LaRh2B2P (I4/mmm)

LaRh2B2P was derived from LaRh2B2N (I4/mmm; itself a constructed crystal) by replacing N by P.

The geometry is from r2SCAN (our DFT code, 500 eV cutoff) under symmetry constraints. Values from the hybrid HSE06 (our DFT code) and PBEsol (our DFT code) follow a separate relaxation.

Computing times, on virtual CPUs of a shared AMD EPYC server
Method | k-points | One run
r2SCAN (our DFT code) | 9×9×9 | 38 s on 1 CPU
r2SCAN (VASP) | 9×9×9 | not given
PBEsol (our DFT code) | 9×9×9 | 18 s on 1 CPU
r2SCAN-L (VASP) | 9×9×9 | not given
r2SCAN+D3(BJ)-ATM (our DFT code) | 9×9×9 | 22 s on 1 CPU
HSE06 (our DFT code) | 7×7×7 | 24 s on 4 CPUs
RPA@r2SCAN (VASP) | n/a | not given
One run is the wall time to compute the 6-atom cell from scratch, at fixed geometry with those k-points, plus any analysis of its bands, orbitals and charges, which differs between methods. The RPA's time for a cell covers about twenty starts of its program, on the primitive cell and several k-meshes, which count as one run.

A machine-learned potential finds that this structure, once disturbed, distorts and gains at least 33 meV per atom. The formation energy's elemental references include orthorhombic P. HSE06 tends to make a metal's bands too wide and its moments too large, so a GGA is often nearer to measurement. The density of states is a broadened average over interpolated bands, and can be 20% or more from the value at the Fermi level itself.

The crystal is tetragonal (I4/mmm). Its primitive cell in POSCAR format:
LaRh2B2P
1.0
0 -4.0101 0
-4.0101 0 0
2.0051 -2.0051 -5.636
B P Rh La
2 1 2 1
Direct
0.3199 0.6801 0.3602
0.6801 0.3199 0.6398
0.5 0.5 0
0.75 0.75 0.5
0.25 0.25 0.5
0 0 0

Formation energy (eV/atom): r2SCAN gives −0.726, HSE06 gives −0.795, PBEsol gives −0.660
Volume per atom (Å³): r2SCAN gives 15.11, HSE06 gives 14.88, PBEsol gives 14.68
Bulk modulus (GPa): HSE06 gives 153, PBEsol gives 158
Density of states at E_F (states/eV per atom): r2SCAN gives 0.09, HSE06 gives 0.06, PBEsol gives 0.12
Shear modulus (GPa): HSE06 gives 44, PBEsol gives 37
Highest phonon at Γ (cm⁻¹): r2SCAN gives 545, HSE06 gives 549, PBEsol gives 572

It has no band gap in r2SCAN. It has none in HSE06 either.

At 0 K, r2SCAN finds it unstable, with imaginary vibration at the zone centre (down to 81i cm⁻¹). The RPA's numerical error is about 5 meV per atom in a crystal with a clear gap and 15 in one without, or at times three times that, so it doesn't resolve smaller differences. In RPA@r2SCAN (VASP), at the r2SCAN geometry, this crystal's formation energy from the elements is −0.624 eV/atom.